Relaxed surfaces of HfZr5N8 (R-3m)

Miller indices refer to the conventional cell with roughly a = 6.5 Å, c = 15.8 Å. A slab's termination, or an adsorbate's site, needn't be the most stable one. Unless it was free, the lattice is the bulk crystal's, which may come from another functional.

A (01-12) slab (6 Hf, 48 N and 30 Zr atoms), relaxed in r2SCAN with the first 30 atoms held:
84
Lattice="9.1215 0 0 0.0214 9.1215 0 0 0 28.6822" pbc="T T F"
Zr 1.124 3.444 12.061
Zr 5.696 8.005 12.061
N 6.748 2.379 13.128
N 4.614 4.518 13.116
N 2.198 6.94 13.128
N 0.064 9.079 13.116
Zr 2.254 0.027 13.201
Zr 4.539 2.307 13.201
Zr 6.825 4.588 13.201
Zr 9.111 6.868 13.201
N 4.465 0.096 13.285
N 2.331 2.235 13.273
N 9.036 4.657 13.285
N 6.902 6.796 13.273
Zr 7.954 1.17 14.341
Zr 3.404 5.731 14.341
N 2.333 0.101 15.412
N 4.465 2.228 15.412
N 6.904 4.662 15.412
N 9.036 6.789 15.412
Hf 4.529 0.032 15.481
Zr 2.254 2.312 15.481
Hf 9.1 4.593 15.481
Zr 6.825 6.873 15.481
N 0.043 2.397 15.55
N 2.174 4.524 15.55
N 4.614 6.958 15.55
N 6.746 9.084 15.55
Zr 5.674 3.455 16.621
Zr 1.124 8.016 16.621
N 6.789 6.808 8.541
N 2.146 2.395 8.618
N 9.057 4.53 8.555
N 4.659 9.016 8.643
Zr 6.754 0.083 8.759
N 6.993 2.295 8.784
Zr 0.065 2.352 8.771
Zr 2.342 4.505 8.762
Zr 6.832 4.575 8.838
N 4.549 4.742 8.794
N 2.168 6.64 8.792
Zr 4.625 6.932 8.77
N 8.909 9.039 8.799
Zr 9.098 6.842 8.864
Zr 3.398 1.164 9.703
N 6.88 0.09 10.843
N 2.359 4.622 10.844
Hf 0.023 0.057 10.934
N 9.056 2.227 10.853
N 6.654 4.415 10.879
N 4.505 6.79 10.855
Zr 2.316 6.911 10.93
N 0.148 7.026 10.905
Zr 6.777 2.259 10.958
N 4.581 2.356 11.031
Hf 4.513 4.536 10.956
N 2.218 9.101 11.017
N 4.554 0.006 17.641
Zr 6.743 0.084 17.724
N 2.202 2.364 17.664
Zr 4.493 6.939 17.723
N 9.025 0.087 17.833
Zr 0.014 2.281 17.752
N 0.122 4.448 17.767
Zr 2.29 4.552 17.753
N 4.484 4.657 17.832
N 6.645 7.053 17.814
N 6.85 2.248 17.85
N 2.328 6.837 17.851
Zr 3.376 1.187 18.995
Zr 9.068 4.624 19.814
N 6.976 0.052 19.905
Zr 6.735 2.254 19.936
N 8.87 2.427 19.889
Hf 4.611 4.535 19.884
N 2.145 4.818 19.889
N 4.524 6.706 19.905
Zr 6.81 6.888 19.855
Zr 2.323 6.952 19.936
Hf 0.046 9.081 19.884
N 4.618 2.466 20.052
N 6.753 4.663 20.129
N 9.035 6.94 20.129
N 2.115 9.069 20.052

A (02-21) slab (8 Hf, 64 N and 40 Zr atoms), relaxed in r2SCAN:
112
Lattice="11.1497 0 0 3.7399 12.3615 0 0 0 26.0126" pbc="T T F"
Hf 10.978 0.073 7.669
N 10.205 1.778 8.177
N 9.987 4.978 8.214
N 11.153 8.89 8.212
N 13.131 11.435 8.17
N 7.58 11.149 8.269
N 4.595 1.997 8.424
N 5.689 5.067 8.357
N 6.417 8.153 8.531
Zr 7.749 4.593 8.688
Zr 9.554 10.405 8.699
Zr 3.106 0.704 8.867
Zr 3.933 3.954 8.883
Zr 4.785 6.923 8.934
Zr 5.887 10.05 8.908
Zr 10.201 7.035 8.968
Zr 8.448 0.821 9.079
Zr 10.995 3.45 9.164
Zr 12.826 9.619 9.183
N 4.775 12.062 9.184
N 1.973 2.787 9.43
N 2.911 5.827 9.436
N 3.75 8.945 9.449
N 7.532 2.7 9.637
N 10.397 12.125 9.639
N 8.293 6.088 9.903
N 9.125 8.862 9.903
Hf 5.628 1.723 10.188
Hf 7.371 7.858 10.402
N 3.751 0.656 10.827
N 4.605 3.525 10.836
N 11.057 6.78 10.791
N 5.462 6.898 10.926
N 6.351 9.818 10.912
N 9.194 0.586 10.958
N 10.131 3.666 11.097
N 11.977 9.881 11.122
Zr 1.915 6.164 11.161
Zr 3.778 12.351 11.163
Zr 2.68 2.567 11.41
Zr 4.452 8.77 11.441
Zr 11.1 11.795 11.743
Zr 8.346 2.562 11.754
Zr 9.273 5.609 11.772
Zr 10.187 8.733 11.775
Zr 5.629 5.043 11.881
Zr 7.478 11.237 11.972
N 6.532 1.399 12.236
N 0.973 1.464 12.292
N 1.838 4.367 12.302
N 3.654 10.631 12.336
N 7.592 4.437 12.406
N 8.414 7.574 12.379
N 2.767 7.724 12.351
N 9.431 10.651 12.426
Hf 11.18 3.353 12.979
Hf 12.989 9.574 13.034
N 3.588 2.277 13.587
N 4.606 5.354 13.634
N 5.428 8.49 13.607
N 9.365 2.296 13.676
N 10.253 5.203 13.662
N 11.182 8.56 13.711
N 12.047 11.463 13.72
N 6.488 11.528 13.776
Zr 5.541 1.691 14.04
Zr 7.391 7.885 14.132
Zr 2.833 4.194 14.238
Zr 3.747 7.318 14.241
Zr 1.919 1.132 14.27
Zr 4.673 10.365 14.259
Zr 8.568 4.158 14.572
Zr 10.339 10.36 14.602
Zr 9.242 0.576 14.849
N 1.043 3.046 14.89
Zr 11.105 6.763 14.852
N 2.889 9.261 14.916
N 6.669 3.11 15.101
N 7.557 6.029 15.087
N 3.826 12.341 15.054
N 1.962 6.147 15.221
N 8.414 9.402 15.177
N 9.268 12.272 15.186
Hf 5.648 5.069 15.611
Hf 7.392 11.204 15.825
N 3.894 4.065 16.11
N 4.727 6.84 16.11
N 2.623 0.802 16.373
N 5.487 10.227 16.375
N 9.27 3.983 16.564
N 10.108 7.1 16.576
N 11.047 10.14 16.582
N 8.245 0.865 16.828
Zr 11.344 3.308 16.83
Zr 13.174 9.477 16.849
Zr 4.572 12.106 16.934
Zr 2.819 5.893 17.044
Zr 7.132 2.877 17.104
Zr 8.235 6.004 17.079
Zr 9.086 8.973 17.13
Zr 9.913 12.223 17.145
Zr 3.465 2.522 17.314
Zr 5.27 8.334 17.325
N 6.603 4.774 17.481
N 8.425 10.93 17.588
N 5.439 1.778 17.743
N 7.33 7.86 17.656
N 11.038 1.492 17.843
N 1.867 4.037 17.8
N 3.033 7.95 17.799
N 13.964 11.149 17.835
Hf 9.452 0.493 18.344

A (01-12) slab (3 Hf, 24 N and 15 Zr atoms), relaxed in r2SCAN with the first 14 atoms held:
42
Lattice="6.4423 0 0 0 6.4574 0 0 0 27.6264" pbc="T T F"
N 0.091 0 12.061
N 3.112 0 12.073
Zr 1.603 1.614 12.145
Zr 1.603 4.843 12.145
N 0.094 3.229 12.217
N 3.115 3.229 12.229
Zr 4.82 0 13.285
N 1.606 1.723 14.356
Hf 3.206 3.229 14.425
Zr 6.427 3.229 14.425
N 1.606 4.734 14.356
N 4.806 1.723 14.495
N 4.806 4.734 14.495
Zr 1.592 0 15.566
N 3.374 3.229 7.625
N 6.308 3.229 7.583
N 3.518 0 7.716
Zr 4.847 1.672 7.682
Zr 4.847 4.785 7.682
N 6.175 0 7.751
Zr 1.606 3.229 8.66
Hf 0.001 0 9.799
Zr 3.169 0 9.751
N 4.835 1.505 9.83
N 4.835 4.952 9.83
N 1.588 1.519 9.99
N 1.588 4.938 9.99
Zr 4.814 3.229 10.947
Zr 4.776 1.601 16.629
N 3.385 3.229 16.591
Zr 4.776 4.857 16.629
N 6.318 0 16.8
N 3.265 0 16.88
N 6.288 3.229 17.048
Zr 1.869 3.229 17.957
Hf 6.425 0 18.843
Zr 3.102 0 18.925
N 4.726 1.474 18.989
N 4.726 4.983 18.989
N 1.396 1.547 19.124
N 1.396 4.911 19.124
Zr 5.799 3.229 19.17

A (11-23) slab (8 Hf, 64 N and 40 Zr atoms), relaxed in r2SCAN:
112
Lattice="11.1759 0 0 3.6962 12.3431 0 0 0 26.0032" pbc="T T F"
Zr 4.477 7.078 7.631
N 12.077 3.532 8.202
N 2.889 6.071 8.168
N 3.678 8.783 8.154
N 14.637 11.977 8.21
N 8.475 5.813 8.289
N 9.198 8.988 8.414
N 10.305 12.072 8.381
N 7.306 2.792 8.517
Zr 10.465 5.054 8.689
Zr 12.376 11.587 8.678
Zr 6.788 4.694 8.893
Hf 7.713 7.698 8.909
Zr 8.55 10.952 8.869
Hf 5.686 1.566 8.977
Zr 11.146 1.681 8.969
Zr 13.127 7.812 9.078
Zr 2.571 4.251 9.18
N 5.691 6.71 9.177
Zr 4.46 10.447 9.161
N 3.828 0.478 9.422
N 6.593 9.753 9.437
N 4.652 3.563 9.455
N 11.326 6.754 9.62
N 12.201 9.702 9.634
N 9.238 0.721 9.896
N 10.066 3.52 9.908
Zr 10.275 8.724 10.145
Zr 8.3 2.504 10.372
N 0.82 1.442 10.801
N 8.373 7.644 10.83
N 9.225 10.528 10.825
N 6.368 1.533 10.926
N 7.255 4.468 10.896
N 2.682 7.594 10.961
N 1.71 4.513 11.109
N 3.586 10.654 11.085
Zr 2.834 0.812 11.158
Zr 4.685 6.988 11.161
Zr 5.374 3.422 11.448
Zr 7.322 9.565 11.413
Zr 12.008 6.434 11.738
Hf 12.994 9.551 11.738
Zr 10.204 0.258 11.773
Hf 11.111 3.374 11.768
Zr 10.252 12.023 11.882
Zr 8.38 5.867 11.975
N 11.199 8.399 12.233
N 3.689 2.356 12.345
N 4.583 5.274 12.346
N 5.615 8.446 12.294
N 6.479 11.364 12.308
N 9.364 2.219 12.38
N 10.345 5.276 12.413
N 12.225 11.41 12.395
Zr 2.739 4.209 13.029
Zr 4.653 10.343 12.975
N 6.343 3.142 13.608
N 8.223 9.276 13.59
N 9.204 12.333 13.623
N 12.089 3.187 13.695
N 12.953 6.105 13.709
N 2.809 9.278 13.658
N 3.703 12.196 13.659
N 7.369 6.153 13.77
Zr 10.188 8.685 14.028
Zr 8.316 2.529 14.121
Zr 4.668 1.95 14.23
Hf 7.457 11.177 14.235
Hf 5.575 5.001 14.265
Zr 6.56 8.118 14.265
Zr 11.246 4.986 14.59
Zr 13.194 11.129 14.555
Zr 0.862 1.396 14.846
Zr 2.707 7.564 14.842
N 3.806 3.897 14.918
N 5.683 10.038 14.894
N 4.71 6.957 15.042
N 8.504 0.676 15.077
N 11.313 10.083 15.107
N 2.876 0.766 15.202
N 9.343 4.023 15.178
N 10.195 6.907 15.173
Zr 10.269 12.047 15.631
Zr 8.293 5.827 15.858
N 5.634 1.487 16.107
N 8.502 11.032 16.096
N 6.367 4.849 16.369
N 7.242 7.798 16.384
N 13.916 10.989 16.549
N 11.044 1.73 16.581
N 11.976 4.798 16.566
Zr 2.932 4.104 16.842
N 12.878 7.842 16.826
Zr 4.822 10.3 16.823
Zr 5.442 6.74 16.925
Zr 3.726 0.527 17.034
Hf 9.186 0.642 17.026
Zr 10.019 3.6 17.135
Hf 10.855 6.853 17.094
Zr 11.781 9.857 17.11
Zr 6.192 2.964 17.325
Zr 8.104 9.497 17.315
N 11.262 11.76 17.487
N 8.263 2.479 17.623
N 9.37 5.563 17.59
N 10.093 8.738 17.714
N 3.931 2.574 17.793
N 3.715 5.769 17.849
N 4.503 8.481 17.835
N 6.491 11.019 17.801
Zr 2.916 7.473 18.372

A (01-15) slab (8 Hf, 64 N and 40 Zr atoms), relaxed in r2SCAN:
112
Lattice="11.1759 0 0 -3.7311 12.3642 0 0 0 25.9845" pbc="T T F"
Zr 2.96 4.288 7.624
N 6.496 0.699 8.222
N 4.551 3.288 8.169
N 3.737 5.996 8.176
N 3.895 9.216 8.223
N 10.08 2.993 8.29
N -1.817 6.209 8.401
N 8.235 9.269 8.393
N 0.092 0.005 8.51
Zr 8.098 2.25 8.694
Zr 6.172 8.797 8.683
Zr 0.619 1.904 8.902
Zr -0.331 4.911 8.867
Zr -1.147 8.166 8.887
Zr -2.009 11.134 8.932
Hf 3.722 11.245 8.993
N 1.725 3.908 9.149
Hf 5.442 5.02 9.099
Zr 4.832 1.457 9.183
Zr 2.919 7.668 9.163
N 0.79 6.993 9.445
N -0.139 10.041 9.405
N 2.752 0.795 9.464
N 7.236 3.969 9.618
N 6.362 6.895 9.614
N 8.518 0.705 9.899
N 5.616 10.288 9.896
Zr 8.286 5.93 10.138
Zr 6.56 12.065 10.375
N -0.977 4.866 10.821
N -1.824 7.735 10.831
N 2.857 10.987 10.795
N 0.162 1.669 10.903
N -2.682 11.114 10.92
N 4.703 4.788 10.956
N 5.69 1.727 11.109
Zr 2.702 4.188 11.141
N 3.798 7.879 11.084
Zr 0.843 10.369 11.142
Hf 2.031 0.616 11.43
Hf 0.057 6.756 11.407
Zr 6.554 3.64 11.74
Zr 7.47 0.576 11.781
Zr 5.57 6.767 11.754
Zr 4.651 9.818 11.778
Zr 8.298 9.248 11.855
Zr 10.185 3.079 11.958
N 7.38 5.603 12.23
N 2.815 2.466 12.312
N 1.757 5.658 12.268
N 0.898 8.563 12.271
N -0.026 11.926 12.321
N 8.223 2.498 12.427
N 6.331 8.639 12.403
N 5.501 11.777 12.383
Zr 4.654 1.412 13.024
Zr 2.721 7.559 12.96
N 1.044 0.331 13.581
N -0.848 6.473 13.557
N -1.857 9.558 13.601
N 6.477 0.407 13.714
N 5.618 3.313 13.717
N 4.56 6.505 13.673
N 3.67 9.409 13.663
N -0.005 3.367 13.754
Zr 8.366 5.892 14.027
Zr 6.521 12.087 14.129
Zr 1.805 2.203 14.231
Zr 0.821 5.33 14.245
Zr -0.095 8.394 14.203
Zr -1.007 11.516 14.206
Hf 7.318 2.215 14.578
Hf 5.344 8.354 14.554
Zr 4.673 4.782 14.843
Zr 2.801 10.966 14.843
N 3.577 1.091 14.901
N 1.685 7.243 14.876
N 2.672 4.183 15.028
N 7.214 7.302 15.081
N 6.326 10.22 15.065
N 9.199 1.236 15.153
N 8.352 4.105 15.164
N 0.787 10.347 15.189
Zr 8.26 9.27 15.61
Zr -0.911 3.04 15.846
N -1.143 8.265 16.085
N -1.972 11.047 16.088
N 1.013 2.075 16.37
N 0.139 5.002 16.366
N 6.586 1.978 16.54
N 4.624 8.176 16.521
N 3.783 11.294 16.579
Zr 4.456 1.303 16.821
N 5.65 5.063 16.835
Zr 2.544 7.514 16.802
Hf 1.933 3.95 16.886
Hf -0.078 10.09 16.992
Zr 8.522 0.805 17.097
Zr 7.706 4.059 17.118
Zr 6.756 7.067 17.082
Zr 5.653 10.201 17.052
Zr 1.203 0.174 17.302
Zr -0.723 6.721 17.291
N 7.283 8.966 17.474
N 9.192 2.761 17.584
N 6.585 12.065 17.592
N 8.471 5.977 17.695
N 3.638 2.975 17.808
N 2.824 5.682 17.815
N 0.879 8.272 17.763
N -0.251 12.119 17.761
Zr 4.415 4.682 18.361
